Relaxed structures: R-3m PtCoO2(11-20) on P63/mmc WSe2(0001)

2 cells of PtCoO2(11-20) on 6 of WSe2(0001), with [2-201] along [11-20]; the film is strained by +1.5% and −3.8% in the plane and +1.2% along its normal. The learned potential PET-MAD placed the film on the substrate, for up to three pairs of terminations. DFT then relaxed up to 6 Å on each side of the interface, with the rest of the substrate held and the rest of the film rigid, and the same atoms of each slab alone.

The interface (18 Co, 36 O, 18 Pt, 48 Se and 24 W atoms), relaxed in r2SCAN+rVV10:
144
Lattice="-6.5986 0 0 1.6497 -8.5719 0 0 0 50.4" pbc="T T F"
Se -3.293 -7.626 6.776
Se 0.006 -7.626 6.776
Se -4.942 -4.769 6.776
Se -1.643 -4.769 6.776
Se -3.293 -1.912 6.776
Se 0.006 -1.912 6.776
W -4.945 -6.674 8.44
W -1.646 -6.674 8.44
W -3.296 -3.816 8.44
W 0.004 -3.816 8.44
W -4.945 -0.959 8.44
W -1.646 -0.959 8.44
Se -3.296 -7.627 10.1
Se 0.004 -7.627 10.1
Se -4.945 -4.769 10.1
Se -1.646 -4.769 10.1
Se -3.296 -1.912 10.1
Se 0.004 -1.912 10.1
Se -4.949 -6.667 13.416
Se -1.65 -6.667 13.416
Se -3.299 -3.81 13.416
Se 0 -3.81 13.416
Se -4.949 -0.952 13.416
Se -1.65 -0.952 13.416
W -3.299 -7.619 15.082
W 0 -7.619 15.082
W -4.949 -4.762 15.082
W -1.65 -4.762 15.082
W -3.299 -1.905 15.082
W 0 -1.905 15.082
Se -4.949 -6.667 16.748
Se -1.65 -6.667 16.748
Se -3.299 -3.81 16.748
Se 0 -3.81 16.748
Se -4.949 -0.952 16.748
Se -1.65 -0.952 16.748
Se -3.299 -7.619 19.958
Se 0 -7.619 19.958
Se -4.949 -4.762 19.958
Se -1.65 -4.762 19.958
Se -3.299 -1.905 19.958
Se 0 -1.905 19.958
W -4.949 -6.667 21.624
W -1.65 -6.667 21.624
W -3.299 -3.81 21.624
W 0 -3.81 21.624
W -4.949 -0.952 21.624
W -1.65 -0.952 21.624
Se -3.299 -7.619 23.29
Se 0 -7.619 23.29
Se -4.949 -4.762 23.29
Se -1.65 -4.762 23.29
Se -3.299 -1.905 23.29
Se 0 -1.905 23.29
Se -4.944 -6.658 26.515
Se -1.645 -6.675 26.491
Se -3.322 -3.808 26.523
Se -0.007 -3.797 26.547
Se -4.938 -0.968 26.549
Se -1.624 -0.968 26.531
W -3.286 -7.61 28.176
W 0.009 -7.623 28.171
W -4.96 -4.769 28.204
W -1.679 -4.777 28.171
W -3.269 -1.913 28.198
W 0.005 -1.9 28.234
Se -1.636 -6.668 29.814
Se -4.947 -6.675 29.86
Se -3.311 -3.835 29.868
Se -0.062 -3.844 29.868
Se -4.885 -0.935 29.866
Se -1.629 -0.925 29.88
O -1.321 -7.918 32.356
O -1.953 -5.462 32.363
Co -0.346 -4.537 32.373
O -5.353 -3.596 32.401
O -6.167 -1.217 32.408
Co -4.578 -0.276 32.373
Pt -3.659 -4.538 32.526
Pt -1.26 -0.272 32.521
Pt -4.936 -6.69 33.749
Co -1.636 -6.692 33.703
Co -5.76 -2.407 33.742
O -3.252 -7.661 33.758
O -0.02 -5.722 33.758
O -0.77 -3.368 33.763
Pt -2.461 -2.405 33.765
O -4.152 -1.444 33.762
O -1.27 -7.861 35.186
O -2.004 -5.524 35.187
Pt -3.699 -4.559 35.237
Co -0.399 -4.55 35.187
O -5.388 -3.584 35.205
O -6.134 -1.229 35.203
Co -4.525 -0.262 35.186
Pt -1.225 -0.254 35.235
O -3.248 -7.665 36.606
Pt -4.937 -6.692 36.608
Co -1.637 -6.692 36.6
O -0.027 -5.72 36.607
O -0.774 -3.379 36.608
Co -5.762 -2.406 36.608
Pt -2.462 -2.406 36.609
O -4.151 -1.433 36.608
O -1.265 -7.87 38.03
O -2.011 -5.513 38.029
Pt -3.699 -4.547 38.031
Co -0.4 -4.55 38.029
O -5.389 -3.584 38.03
O -6.135 -1.227 38.029
Co -4.524 -0.264 38.029
Pt -1.225 -0.262 38.031
O -3.25 -7.663 39.442
Pt -4.939 -6.692 39.424
Co -1.638 -6.693 39.446
O -0.026 -5.718 39.444
O -0.776 -3.377 39.442
Co -5.762 -2.407 39.446
Pt -2.464 -2.406 39.424
O -4.15 -1.432 39.444
Pt -3.703 -4.55 40.799
Pt -1.229 -0.264 40.799
O -1.268 -7.863 40.857
O -2.011 -5.52 40.854
Co -0.403 -4.548 40.855
O -5.392 -3.577 40.857
O -6.136 -1.234 40.854
Co -4.527 -0.262 40.855
O -3.253 -7.634 42.274
Pt -4.942 -6.692 42.312
Co -1.641 -6.691 42.334
O -0.03 -5.747 42.277
O -0.778 -3.349 42.274
Co -5.765 -2.405 42.334
Pt -2.467 -2.407 42.312
O -4.154 -1.461 42.277
Pt -3.704 -4.547 43.492
Pt -1.229 -0.261 43.492
Co -0.404 -4.548 43.615
Co -4.528 -0.262 43.615
O -1.281 -7.927 43.673
O -2.002 -5.451 43.669
O -5.405 -3.641 43.673
O -6.126 -1.165 43.669

The strained slab of R-3m PtCoO2(11-20) alone (18 Co, 36 O and 18 Pt atoms), relaxed in r2SCAN+rVV10:
72
Lattice="-6.5986 0 0 1.6497 -8.5719 0 0 0 25.6" pbc="T T F"
O -1.287 -7.92 7.126
O -1.996 -5.455 7.126
O -5.411 -3.634 7.126
O -6.12 -1.17 7.126
Co -0.404 -4.545 7.197
Co -4.528 -0.259 7.196
Pt -3.703 -4.544 7.312
Pt -1.229 -0.258 7.312
O -3.251 -7.644 8.538
Pt -4.94 -6.688 8.514
Co -1.641 -6.688 8.475
O -0.03 -5.732 8.538
O -0.777 -3.358 8.539
Co -5.765 -2.402 8.475
Pt -2.466 -2.401 8.514
O -4.155 -1.446 8.538
O -1.27 -7.859 9.968
O -2.011 -5.517 9.969
Pt -3.703 -4.545 10.024
Co -0.403 -4.545 9.965
O -5.395 -3.574 9.969
O -6.135 -1.231 9.968
Co -4.527 -0.259 9.965
Pt -1.228 -0.259 10.024
O -3.251 -7.66 11.381
Pt -4.939 -6.688 11.378
Co -1.64 -6.688 11.377
O -0.029 -5.716 11.381
O -0.776 -3.374 11.381
Co -5.764 -2.402 11.377
Pt -2.465 -2.402 11.378
O -4.153 -1.43 11.381
O -1.267 -7.866 12.804
O -2.013 -5.509 12.803
Pt -3.702 -4.543 12.806
Co -0.402 -4.545 12.803
O -5.391 -3.58 12.804
O -6.138 -1.223 12.803
Co -4.526 -0.259 12.803
Pt -1.227 -0.257 12.806
O -3.252 -7.659 14.216
Pt -4.941 -6.688 14.198
Co -1.64 -6.689 14.22
O -0.028 -5.714 14.218
O -0.778 -3.373 14.216
Co -5.764 -2.403 14.22
Pt -2.466 -2.402 14.198
O -4.152 -1.428 14.218
O -1.27 -7.859 15.631
O -2.013 -5.516 15.628
Pt -3.706 -4.546 15.573
Co -0.405 -4.544 15.63
O -5.394 -3.573 15.631
O -6.138 -1.23 15.628
Co -4.529 -0.258 15.63
Pt -1.231 -0.26 15.573
O -3.255 -7.63 17.048
O -0.781 -3.344 17.048
Pt -4.944 -6.688 17.086
Co -1.643 -6.687 17.108
O -0.032 -5.743 17.051
Co -5.767 -2.401 17.108
Pt -2.469 -2.402 17.086
O -4.156 -1.457 17.051
Pt -3.706 -4.543 18.266
Pt -1.231 -0.257 18.266
O -1.283 -7.923 18.447
O -2.004 -5.447 18.444
Co -0.406 -4.543 18.389
O -5.407 -3.637 18.447
O -6.128 -1.161 18.444
Co -4.53 -0.258 18.389
